Relaxed structures from a DFT study of an ordered monolayer of the phosphonic acid C11H25O3P (R-PO(OH)2 → RPO3H* + ½ H2, R = undecyl) on bare Mo(110)

They can include metastable forms, forms that only their symmetry keeps from distorting, and reference structures, such as a clean host or a free molecule. Many lattices were held, and may come from another functional. Learned potentials proposed many of the starting structures, and made any amorphous part.

A slab (11 C, 24 H, 12 Mo, 3 O and 1 P atoms), relaxed in rev-vdW-DF2 with the first 6 atoms held:
51
Lattice="0.9076 5.1342 0 -3.6304 2.5671 0 0 0 42" pbc="T T F"
Mo -1.815 1.284 1
Mo -2.723 3.851 1
Mo 0 3.851 1
Mo 0 0 3.223
Mo -0.908 2.567 3.223
Mo -1.815 5.134 3.223
Mo -1.815 1.284 5.438
Mo -2.724 3.848 5.448
Mo -0.001 3.851 5.458
Mo -0.898 2.569 7.647
Mo -1.817 5.141 7.605
Mo 0.904 5.135 7.599
O -0.859 2.74 9.815
O -1.676 5.176 9.84
O 0.789 4.806 9.955
H -2.126 6.642 10.038
P -0.654 4.157 10.337
C -0.634 4.089 12.141
H -1.859 2.318 12.274
H 0.324 3.611 12.42
H -2.759 3.815 12.518
H -0.588 5.127 12.521
C -1.803 3.312 12.756
C -1.638 3.145 14.268
H -1.918 6.478 14.412
H -0.661 2.661 14.469
H -0.091 0.255 14.778
H -1.582 4.14 14.751
C -2.744 2.322 14.926
C -2.506 2.085 16.418
H -1.527 1.585 16.555
H -2.79 5.418 16.551
H -2.419 3.059 16.938
H -0.036 4.324 16.974
C -2.689 6.383 17.087
C -2.423 6.111 18.568
H 0.011 1.746 18.691
H -1.447 5.598 18.676
H -0.859 3.219 19.126
H -2.316 7.074 19.105
C 0.117 2.706 19.235
C 0.373 2.418 20.715
H -0.809 0.61 20.791
H -2.278 4.479 20.83
H -1.694 2.068 21.236
H 0.46 3.373 21.27
C -0.719 1.559 21.353
C -0.468 1.259 22.83
H -3.148 3.283 22.969
H -0.365 5.776 23.261
H -0.407 2.189 23.418

A slab (11 C, 24 H, 12 Mo, 3 O and 1 P atoms), relaxed in rev-vdW-DF2 with the first 6 atoms held:
51
Lattice="0.9076 5.1342 0 -3.6304 2.5671 0 0 0 42" pbc="T T F"
Mo -1.815 1.284 1
Mo -2.723 3.851 1
Mo 0 3.851 1
Mo 0 0 3.223
Mo -0.908 2.567 3.223
Mo -1.815 5.134 3.223
Mo -1.806 1.294 5.444
Mo -0.007 3.841 5.445
Mo -2.722 3.85 5.472
Mo -1.8 5.114 7.55
Mo -0.011 0.03 7.566
Mo -0.916 2.549 7.728
O -2.45 2.584 9.539
O -2.904 5.123 9.576
H -0.26 3.721 10.393
P -2.44 3.878 10.384
O -0.986 4.096 10.987
H -0.885 1.074 11.45
C 0.144 1.182 11.835
H -2.181 6.788 12.249
H 0.197 2.16 12.347
C -3.142 2.61 12.801
H -2.138 2.778 13.232
H -0.632 4.883 13.462
C 0.357 5.069 13.919
H -0.63 0.909 14.44
H -2.841 5.571 14.421
C 0.661 3.974 14.941
H -1.996 6.747 15.43
H -1.393 3.612 15.511
C -0.427 3.837 16.006
H -0.57 4.813 16.509
H 0.013 1.787 16.555
C -0.134 2.764 17.055
H -2.198 2.415 17.611
H -2.802 5.56 17.554
C -1.233 2.634 18.11
H -1.373 3.61 18.614
H 0.078 5.712 18.651
C -0.951 1.556 19.157
H 0.023 1.762 19.642
H -2.109 6.403 19.74
C -2.037 1.441 20.227
H -0.777 4.498 20.706
H -2.133 2.407 20.759
C -0.868 5.461 21.242
H 0.113 5.63 21.723
H -2.943 5.176 21.865
C -1.951 5.353 22.315
H -2.019 6.281 22.906
H -1.747 4.526 23.013

A slab (11 C, 24 H, 12 Mo, 3 O and 1 P atoms), relaxed in rev-vdW-DF2 with the first 6 atoms held:
51
Lattice="0.9076 5.1342 0 -3.6304 2.5671 0 0 0 42" pbc="T T F"
Mo -1.815 1.284 1
Mo -2.723 3.851 1
Mo 0 3.851 1
Mo 0 0 3.223
Mo -0.908 2.567 3.223
Mo -1.815 5.134 3.223
Mo -1.815 1.285 5.425
Mo -2.723 3.85 5.464
Mo 0.001 3.851 5.463
Mo -3.628 2.578 7.533
Mo -0.904 2.55 7.675
Mo -1.822 5.155 7.651
O -1.157 2.598 9.792
O -1.677 5.111 9.812
H -2.537 6.18 10.527
P -1.086 3.908 10.585
O 0.412 4.225 10.996
H -3.077 3.683 11.767
C -2.032 3.787 12.105
H -1.608 1.693 12.465
H -1.949 4.762 12.621
C -1.667 2.633 13.044
H -0.664 2.799 13.478
H 0.849 4.851 13.69
C -2.707 2.487 14.157
H -2.815 3.455 14.685
H -1.341 5.56 14.655
C -1.482 6.528 15.176
H -1.421 1.611 15.667
H 0.095 3.585 15.741
C -2.571 6.377 16.238
H -2.72 7.35 16.748
H -2.131 4.325 16.776
C -2.277 5.3 17.282
H -0.709 2.384 17.839
H -1.313 5.524 17.78
C 0.257 2.598 18.338
H 0.119 3.572 18.847
H -2.973 3.106 18.868
C -3.091 4.082 19.379
H -2.117 4.284 19.864
H -1.527 1.229 19.961
C -0.547 1.397 20.449
H 0.71 4.453 20.921
H -0.642 2.362 20.984
C -0.287 0.28 21.461
H -2.936 3.012 21.942
H -1.455 5.128 22.081
C -0.463 5.302 22.532
H -1.438 1.094 23.127
H -0.259 4.472 23.227

A slab (22 C, 48 H, 28 Mo, 6 O and 2 P atoms), relaxed in rev-vdW-DF2 with the first 14 atoms held:
106
Lattice="4.538 10.2683 0 -3.6304 2.5671 0 0 0 42" pbc="T T F"
Mo -1.815 1.284 1
Mo -2.723 3.851 1
Mo 0 3.851 1
Mo -0.908 6.418 1
Mo 1.815 6.418 1
Mo 0.908 8.985 1
Mo 3.63 8.985 1
Mo 0 0 3.223
Mo -0.908 2.567 3.223
Mo -1.815 5.134 3.223
Mo 0.908 5.134 3.223
Mo 0 7.701 3.223
Mo 2.723 7.701 3.223
Mo 1.815 10.268 3.223
Mo -2.741 3.847 5.442
Mo 0.917 8.989 5.426
Mo -1.821 1.292 5.472
Mo -0.005 3.863 5.459
Mo -0.9 6.413 5.473
Mo 1.827 6.403 5.474
Mo 3.625 8.981 5.463
Mo -1.813 5.134 7.542
Mo 0.038 7.713 7.592
Mo 2.751 7.672 7.55
Mo 1.806 10.26 7.637
Mo 4.508 10.277 7.623
Mo -0.968 2.595 7.659
Mo 0.945 5.131 7.767
O 1.527 3.663 9.476
O 0.452 6.511 9.499
O -1.006 2.445 9.89
O 4.345 10.283 9.88
O 1.888 10.674 10.082
H 1.205 11.448 10.106
P -0.82 6.219 10.341
P -1.197 1.025 10.431
H -0.736 3.996 10.559
O -0.68 4.845 11.111
H 2.504 5.842 11.05
C -0.948 7.474 11.613
H 1.179 7.765 11.903
H -2.586 3.897 12.143
C -1.096 1.058 12.236
H 1.764 4.701 12.19
H 0.148 2.815 12.409
C 0.276 7.613 12.523
H -1.998 1.561 12.631
H 3.401 10.275 12.576
C 0.19 1.751 12.698
H 0.021 9.722 12.903
H 0.429 6.678 13.092
C 0.117 8.786 13.491
H -1.048 4.626 13.889
H 2.225 8.998 13.941
H -0.835 8.678 14.047
C 0.483 1.65 14.195
H -2.006 6.048 14.308
H -3.043 3.153 14.486
C -1.865 4.975 14.55
C 1.266 8.923 14.488
H -0.368 2.049 14.783
H 1.071 11.053 14.807
H 1.339 8 15.093
C 1.11 10.127 15.416
H 0.642 5.342 15.624
H 0.132 10.068 15.932
H 3.201 10.315 15.944
C -1.427 4.843 16.006
H -0.359 6.72 16.104
H -1.243 3.777 16.242
C -0.167 5.65 16.318
C 2.223 10.251 16.455
H -2.249 5.167 16.676
H -2.537 2.109 16.781
H 2.262 9.323 17.06
H 2.387 6.007 17.349
C 2.051 11.451 17.385
C 0.323 5.502 17.758
H 1.382 7.383 17.823
H -0.4 1.425 17.899
H 1.076 11.379 17.899
H 0.518 4.433 17.973
C 1.583 6.317 18.048
C -1.371 1.312 18.421
H -0.483 5.81 18.453
H -1.698 3.414 18.818
H 0.504 9.301 19.028
H 3.246 10.636 18.995
C -1.564 2.477 19.391
C 2.093 6.197 19.485
H 3.117 8.096 19.51
H -1.323 7.702 19.716
C -0.286 9.605 19.741
H 0.535 2.776 19.802
H -2.507 2.333 19.955
H 1.293 6.503 20.186
C -0.405 2.647 20.372
H -0.69 4.773 20.78
H -0.278 1.713 20.95
C 0.243 9.499 21.17
C -0.585 3.823 21.332
H 1.152 10.107 21.31
H 0.495 8.456 21.425
H -1.489 3.699 21.949
H 3.123 7.279 21.899
H 0.275 3.925 22.012

A slab (22 C, 48 H, 28 Mo, 6 O and 2 P atoms), relaxed in rev-vdW-DF2 with the first 14 atoms held:
106
Lattice="4.538 10.2683 0 -3.6304 2.5671 0 0 0 42" pbc="T T F"
Mo -1.815 1.284 1
Mo -2.723 3.851 1
Mo 0 3.851 1
Mo -0.908 6.418 1
Mo 1.815 6.418 1
Mo 0.908 8.985 1
Mo 3.63 8.985 1
Mo 0 0 3.223
Mo -0.908 2.567 3.223
Mo -1.815 5.134 3.223
Mo 0.908 5.134 3.223
Mo 0 7.701 3.223
Mo 2.723 7.701 3.223
Mo 1.815 10.268 3.223
Mo -2.715 3.846 5.421
Mo 1.81 6.42 5.442
Mo -1.808 1.289 5.473
Mo -0.006 3.841 5.468
Mo -0.908 6.42 5.47
Mo 0.904 8.987 5.452
Mo 3.631 8.986 5.47
Mo -0.905 2.565 7.539
Mo 0.906 5.157 7.609
Mo -0.011 7.697 7.604
Mo 2.726 7.711 7.608
Mo 1.801 10.263 7.619
Mo -3.613 2.576 7.7
Mo -1.818 5.113 7.694
O 1.022 5.221 9.797
O -1.818 5.337 9.848
O 1.8 10.087 9.842
O 4.366 10.158 9.868
O 2.993 7.902 9.982
H 0.313 10.068 10.045
H 0.501 6.576 10.121
O -0.174 7.361 10.127
P -1.652 6.749 10.389
P 3.101 9.484 10.372
H -0.469 3.986 11.838
H 0.331 2.457 12.182
C 1.678 4.152 12.167
C 3.067 9.504 12.178
H 0.934 9.127 12.27
C 0.308 3.522 12.476
H 1.725 5.198 12.525
H 1.925 7.686 12.458
H 3.054 10.569 12.475
H 0.391 11.648 12.544
H -1.137 6.169 12.669
C 1.859 8.752 12.748
H -2.211 3.502 13.657
H -1.415 1.97 14.032
C -0.071 3.661 13.951
H -0.079 4.735 14.23
H -0.423 8.59 14.214
C -1.428 3.046 14.294
C 1.714 8.864 14.265
H 0.485 7.096 14.468
H 0.712 3.198 14.582
H 1.683 9.933 14.556
C 0.446 8.166 14.756
H 2.604 8.436 14.767
H -0.318 0.488 15.519
C -1.801 3.202 15.768
H 1.386 11.783 15.855
H -1.806 4.278 16.035
C -3.152 2.588 16.131
H 1.678 5.487 16.078
C 0.189 8.274 16.257
H -1.011 2.743 16.395
H -1.094 6.539 16.378
H 0.167 9.343 16.55
C -1.124 7.609 16.666
H 1.03 7.823 16.818
H 2.521 10.265 17.384
C -3.501 2.722 17.614
H 3.333 8.725 17.684
H 0.121 1.227 17.894
H 0.038 4.955 17.907
C 3.326 9.793 17.982
H -2.698 2.26 18.221
H 0.878 3.431 18.211
C 2.178 5.153 18.154
H 2.155 6.221 18.447
C 0.846 4.497 18.512
H -0.64 7.261 18.749
H 0.845 9.698 19.211
H 1.68 8.172 19.51
C 2.98 9.895 19.468
H -1.648 4.349 19.711
C 1.646 9.235 19.817
H 2.951 10.961 19.77
H -0.779 2.837 19.988
C 0.481 4.587 19.993
H 3.789 9.433 20.067
C -0.843 3.892 20.317
H 0.424 5.652 20.298
H 1.291 4.14 20.601
C 1.29 9.324 21.3
H 0.314 8.856 21.51
H 1.236 10.374 21.634
C -1.217 3.942 21.797
H 2.046 8.818 21.922
H -2.177 3.438 21.988
H -1.309 4.983 22.15
H -0.45 3.45 22.417

A slab (22 C, 48 H, 28 Mo, 6 O and 2 P atoms), relaxed in rev-vdW-DF2 with the first 14 atoms held:
106
Lattice="-9.076 2.5671 0 -0.9076 -5.1342 0 0 0 42" pbc="T T F"
Mo -2.723 -3.851 1
Mo -9.076 -1.284 1
Mo -6.353 -1.284 1
Mo -3.63 -1.284 1
Mo -0.908 -1.284 1
Mo -7.261 1.283 1
Mo -4.538 1.284 1
Mo -7.261 -2.567 3.223
Mo -4.538 -2.567 3.223
Mo -1.815 -2.567 3.223
Mo -8.168 0 3.223
Mo -5.446 0 3.223
Mo -2.723 0 3.223
Mo 0 0 3.223
Mo -6.357 -1.276 5.447
Mo -3.613 -1.297 5.443
Mo -7.273 1.296 5.448
Mo -2.721 -3.854 5.47
Mo -9.084 -1.28 5.457
Mo -0.907 -1.284 5.47
Mo -4.538 1.277 5.461
Mo -5.43 -0.004 7.528
Mo -7.279 -2.598 7.637
Mo -4.566 -2.529 7.581
Mo -8.161 -0.027 7.632
Mo -9.073 2.564 7.609
Mo -1.816 -2.568 7.676
Mo -2.709 0.02 7.665
O -7.848 -0.023 9.771
O -2.595 0.279 9.847
O -7.274 -2.983 9.892
O -2.075 -2.635 9.86
O -4.6 -2.522 9.948
H -5.53 -2.869 10.125
O -8.894 2.3 10.107
H -0.687 -0.753 10.157
P -3.291 -3.42 10.344
P -7.584 1.351 10.374
H -8.963 -0.47 12.012
H -3.923 0.131 12.02
C -3.262 -3.51 12.143
C -7.47 1.092 12.16
H -6.541 0.506 12.291
H -2.343 -4.079 12.374
H -3.124 -2.496 12.558
C -8.663 0.309 12.736
C -3.584 0.912 12.728
H -7.318 2.061 12.668
H -5.326 -3.502 12.829
H -0.459 -1.584 12.844
H -0.795 -4.427 13.916
H -4.877 -1.205 13.888
H -7.473 -1.026 13.942
H -2.445 -0.449 13.946
C -8.336 -0.346 14.082
C -3.292 0.255 14.076
C -9.503 -1.138 14.672
C -4.485 -0.503 14.653
H -3.85 -4.121 14.803
H -8.002 0.42 14.808
H -1.277 -3.023 14.873
H -5.311 0.204 14.866
H -5.732 -2.733 15.743
H -8.309 -2.597 15.729
H -3.311 -1.986 15.695
H -0.743 -0.8 15.757
C -9.144 -1.902 15.946
C -4.136 -1.281 15.92
C -5.313 -2.053 16.512
C -0.333 -0.123 16.532
H -8.757 -1.197 16.707
H -3.734 -0.585 16.681
H -2.063 -4.559 16.786
H -6.128 -1.347 16.766
H -4.13 -3.576 17.492
H -8.22 0.924 17.51
H -1.565 -2.38 17.586
H -5.648 0.846 17.599
C -4.936 -2.861 17.753
C -9.036 1.628 17.769
C -6.111 -3.621 18.364
C -1.132 -1.719 18.362
H -4.501 -2.185 18.513
H -8.615 2.301 18.541
H -6.91 -2.902 18.636
H -1.939 -1.014 18.64
H -9.021 -0.697 19.302
H -4.042 -0.04 19.329
H -2.357 -3.988 19.424
H -6.463 -0.715 19.443
C -0.747 -2.553 19.583
C -4.83 0.691 19.598
C -1.915 -3.327 20.193
C -6.023 -0.045 20.206
H -5.288 -3.78 20.361
H -9.382 0.673 20.355
H -2.714 -2.615 20.476
H -6.811 0.691 20.452
H -9.774 -2.292 21.158
H -4.878 -1.591 21.238
C -1.505 -4.15 21.414
C -5.664 -0.848 21.456
H -1.442 0.401 21.817
H -6.536 -1.39 21.856
H -1.128 -3.501 22.221
H -5.284 -0.189 22.254

A slab (11 C, 24 H, 16 Mo, 3 O and 1 P atoms), relaxed in rev-vdW-DF2 with the first 8 atoms held:
55
Lattice="-5.4456 0 0 -0.9076 -5.1342 0 0 0 42" pbc="T T F"
Mo -5.446 -3.851 1
Mo -2.723 -3.851 1
Mo -3.63 -1.284 1
Mo -0.908 -1.284 1
Mo -4.538 -2.567 3.223
Mo -1.815 -2.567 3.223
Mo -2.723 0 3.223
Mo 0 0 3.223
Mo -5.456 -3.862 5.451
Mo -2.716 -3.843 5.455
Mo -3.63 -1.284 5.453
Mo -0.908 -1.28 5.466
Mo -6.344 -5.132 7.639
Mo -3.637 -5.103 7.605
Mo -4.542 -2.594 7.582
Mo -1.808 -2.552 7.636
O -4.866 -1.468 9.501
O -2.319 -1.137 9.471
H -3.079 -3.64 9.958
P -3.552 -1.588 10.313
O -3.28 -3.088 10.786
H -5.634 -4.064 11.086
C -5.688 -4.753 11.947
C -3.674 -0.679 11.86
H -0.326 -0.105 11.891
H -2.689 -0.206 12.015
H -1.016 -2.139 12.612
H -3.797 -1.432 12.659
C -5.532 -3.98 13.257
H -4.504 -3.567 13.295
H -2.115 -3.241 13.442
C -1.082 -2.844 13.463
H -5.599 -4.684 14.11
H -1.758 -0.229 14.217
C -0.84 -2.106 14.782
H -5.249 -1.713 14.792
H -2.85 -1.351 15.036
C -1.813 -0.96 15.046
H -0.89 -2.829 15.618
H -3.427 -3.523 15.771
H -1.443 -4.963 16.379
C -1.566 -0.235 16.369
H -4.497 -4.65 16.609
C -3.469 -4.236 16.616
H -1.613 -0.958 17.205
H -4.219 -1.663 17.29
C -3.245 -3.481 17.926
H -2.223 -3.054 17.934
H -5.282 -2.798 18.122
C -4.265 -2.364 18.144
H -3.285 -4.189 18.775
C -4.062 -1.601 19.451
H -3.047 -1.174 19.507
H -4.781 -0.772 19.553
H -4.189 -2.264 20.322

A slab (11 C, 24 H, 16 Mo, 3 O and 1 P atoms), relaxed in rev-vdW-DF2 with the first 8 atoms held:
55
Lattice="5.4456 0 0 -1.8152 5.1342 0 0 0 42" pbc="T T F"
Mo 0.908 1.284 1
Mo 3.63 1.284 1
Mo 0 3.851 1
Mo 2.723 3.851 1
Mo 0 0 3.223
Mo 2.723 0 3.223
Mo -0.908 2.567 3.223
Mo 1.815 2.567 3.223
Mo 0.906 1.281 5.444
Mo 3.629 1.282 5.466
Mo -0.003 3.849 5.453
Mo 2.723 3.853 5.457
Mo 0.062 0.006 7.598
Mo 1.76 2.566 7.573
Mo 2.726 0.002 7.653
Mo 4.529 2.582 7.653
O 3.086 2.655 9.434
O 2.356 5.116 9.47
H 0.493 3.087 9.957
P 2.468 3.799 10.287
O 1.034 3.323 10.791
H 1.31 0.239 11.081
C 3.387 4.027 11.815
H 4.002 3.116 11.92
C 0.646 0.132 11.956
H 0.028 1.046 11.989
H 3.144 1.195 12.643
H 2.643 4 12.63
H 0.2 4.152 13.18
C -0.348 5.112 13.237
C 2.464 1.096 13.511
H 1.929 2.061 13.597
H -1.034 5.015 14.102
H -0.47 2.082 14.286
H 1.995 5.008 14.682
C 3.272 0.838 14.783
C 4.274 1.936 15.131
H 3.739 2.899 15.25
H 2.576 0.699 15.632
H 1.309 2.909 15.934
H 0.166 0.681 16.28
C -0.379 1.639 16.404
C 0.613 2.738 16.779
H 0.066 3.693 16.915
H 4.364 1.476 17.243
H 3.094 3.709 17.563
H 1.969 1.484 17.91
C 1.416 2.435 18.044
C 2.402 3.545 18.411
H 1.847 4.494 18.536
H 0.722 2.266 18.889
H 3.764 2.304 19.581
C 3.201 3.248 19.679
H 3.925 4.048 19.9
H 2.535 3.146 20.551

A slab (11 C, 24 H, 16 Mo, 3 O and 1 P atoms), relaxed in rev-vdW-DF2 with the first 8 atoms held:
55
Lattice="5.4456 0 0 -1.8152 5.1342 0 0 0 42" pbc="T T F"
Mo 0.908 1.284 1
Mo 3.63 1.284 1
Mo 0 3.851 1
Mo 2.723 3.851 1
Mo 0 0 3.223
Mo 2.723 0 3.223
Mo -0.908 2.567 3.223
Mo 1.815 2.567 3.223
Mo 3.617 1.29 5.42
Mo 0.906 1.282 5.479
Mo 0.013 3.843 5.458
Mo 2.728 3.855 5.477
Mo 5.417 0.025 7.529
Mo 1.867 2.554 7.602
Mo -0.902 2.572 7.682
Mo 0.897 5.121 7.686
O -0.778 2.739 9.821
O 0.693 4.924 9.944
O 1.795 2.648 9.978
H 1.845 1.677 10.195
P 0.437 3.477 10.375
H -0.132 1.242 11.851
C 0.299 3.352 12.171
H -0.668 3.829 12.413
C 0.302 1.884 12.641
H 1.091 3.948 12.654
H 1.346 1.545 12.788
H 2.933 4.678 13.567
H 3.887 1.951 13.721
C -0.507 1.666 13.921
C 4.983 0.22 14.413
H -0.154 2.345 14.72
H -1.245 5.099 14.723
H 2.985 0.175 15.235
H 2.06 2.936 15.207
C 2.202 5.068 15.561
C 2.251 3.622 16.056
H 4.231 0.618 16.405
H 3.277 3.387 16.403
H 0.229 3.55 16.821
H 1.143 1.195 16.862
C 1.255 3.333 17.178
C 1.319 1.898 17.7
H 1.434 4.035 18.015
H 2.345 1.684 18.059
H 3.796 4.622 18.438
H 4.743 1.857 18.476
C 0.322 1.608 18.822
C 0.354 0.156 19.3
H 0.523 2.283 19.677
H -0.442 5.045 19.652
H 3.763 0.096 20.083
C 2.976 4.999 20.41
H 3.001 3.941 20.715
H 4.997 0.477 21.304

A slab (11 C, 24 H, 16 Mo, 3 O and 1 P atoms), relaxed in rev-vdW-DF2 with the first 8 atoms held:
55
Lattice="-5.4456 0 0 -0.9076 -5.1342 0 0 0 42" pbc="T T F"
Mo -5.446 -3.851 1
Mo -2.723 -3.851 1
Mo -3.63 -1.284 1
Mo -0.908 -1.284 1
Mo -4.538 -2.567 3.223
Mo -1.815 -2.567 3.223
Mo -2.723 0 3.223
Mo 0 0 3.223
Mo -2.722 -3.86 5.459
Mo -5.438 -3.847 5.468
Mo -3.64 -1.29 5.466
Mo -0.904 -1.267 5.457
Mo -6.337 -5.11 7.638
Mo -1.801 -2.592 7.573
Mo -4.526 -2.525 7.615
Mo -2.765 -0.025 7.615
O -1.499 -3.757 9.513
O -3.657 -5.128 9.954
O -3.767 -2.603 10.086
H -3.325 -1.701 10.12
P -2.817 -3.908 10.313
H -1.107 -2.127 11.565
C -2.381 -3.836 12.067
H -5.684 -3.545 12.11
C -1.145 -2.946 12.309
H -2.213 -4.864 12.43
H -3.266 -3.445 12.597
H -4.982 -0.95 13.15
C -1.106 -2.34 13.711
H -1.955 -1.637 13.819
C -5.243 -1.605 14.007
H -4.42 -2.342 14.079
H -1.266 -3.124 14.475
H -4.544 -4.623 14.734
H -0.642 -0.015 15.2
C -5.287 -0.774 15.288
C -3.96 -0.089 15.609
H -3.177 -0.859 15.751
H -5.579 -1.42 16.138
H -3.204 -3.129 16.305
H -5.676 -3.533 16.691
C -4.921 -4.327 16.846
C -3.569 -3.699 17.183
H -2.828 -4.504 17.349
H -5.279 -4.915 17.713
H -1.806 -1.693 17.859
H -4.294 -1.944 18.231
C -3.59 -2.78 18.405
C -2.205 -2.226 18.744
H -1.516 -3.071 18.926
H -3.987 -3.333 19.279
H -2.871 -0.431 19.792
C -2.201 -1.291 19.952
H -1.192 -0.897 20.154
H -2.543 -1.814 20.859
